Relaxed structures: Fm-3m NbN(100) on Fm-3m ThGe(100)

2 cells of NbN(100) on 1 of ThGe(100), with [010] along [011]; the film is strained by −2.5% and −2.5% in the plane and +1.1% along its normal. The learned potential PET-MAD placed the film on the substrate, for up to three pairs of terminations. DFT then relaxed up to 6 Å on each side of the interface, with the rest of the substrate held and the rest of the film rigid, and the same atoms of each slab alone.

The interface (4 Ge, 12 N, 12 Nb and 4 Th atoms), relaxed in r2SCAN+rVV10:
32
Lattice="4.2951 0 0 0 4.2951 0 0 0 38.4" pbc="T T F"
Ge 0.007 0 7.667
Th 2.153 2.148 7.835
Th 0.002 0.004 10.785
Ge 2.146 2.153 10.767
Ge 0.001 0.002 13.797
Th 2.148 2.149 13.787
Th 4.292 0.003 16.812
Ge 2.146 2.149 17.174
N 0 4.292 19.25
Nb 2.147 0.049 19.404
Nb 4.276 2.144 19.401
N 2.13 2.178 19.838
Nb 4.273 0.051 21.406
N 2.127 0.009 21.72
N 4.277 2.199 21.705
Nb 2.129 2.149 21.964
N 4.278 0.009 23.862
Nb 4.284 2.155 23.946
Nb 2.131 0.19 23.958
N 2.136 2.341 24.157
N 2.13 0.079 26.198
Nb 4.278 0.08 26.197
Nb 2.131 2.228 26.197
N 4.277 2.227 26.198
N 4.282 0.08 28.374
N 2.134 2.227 28.374
Nb 2.135 0.081 28.594
Nb 4.282 2.228 28.594
Nb 4.289 0.078 30.527
Nb 2.142 2.225 30.527
N 2.142 0.079 30.827
N 4.29 2.226 30.827

The strained slab of Fm-3m NbN(100) alone (12 N and 12 Nb atoms), relaxed in r2SCAN+rVV10:
24
Lattice="4.2951 0 0 0 4.2951 0 0 0 25.6" pbc="T T F"
N 4.273 0.096 7.003
N 2.125 2.225 7.003
Nb 2.126 0.067 7.389
Nb 4.272 2.254 7.39
Nb 4.268 0.01 9.33
Nb 2.13 2.31 9.331
N 2.12 0.162 9.512
N 4.277 2.158 9.513
N 4.27 0.011 11.593
N 2.128 2.311 11.592
Nb 2.122 0.174 11.791
Nb 4.276 2.148 11.79
N 2.121 0.081 13.912
Nb 4.269 0.082 13.911
Nb 2.122 2.229 13.911
N 4.268 2.228 13.912
N 4.272 0.081 16.088
N 2.125 2.229 16.088
Nb 2.126 0.083 16.308
Nb 4.273 2.23 16.308
Nb 4.28 0.079 18.241
Nb 2.133 2.227 18.241
N 2.133 0.08 18.541
N 4.28 2.228 18.541
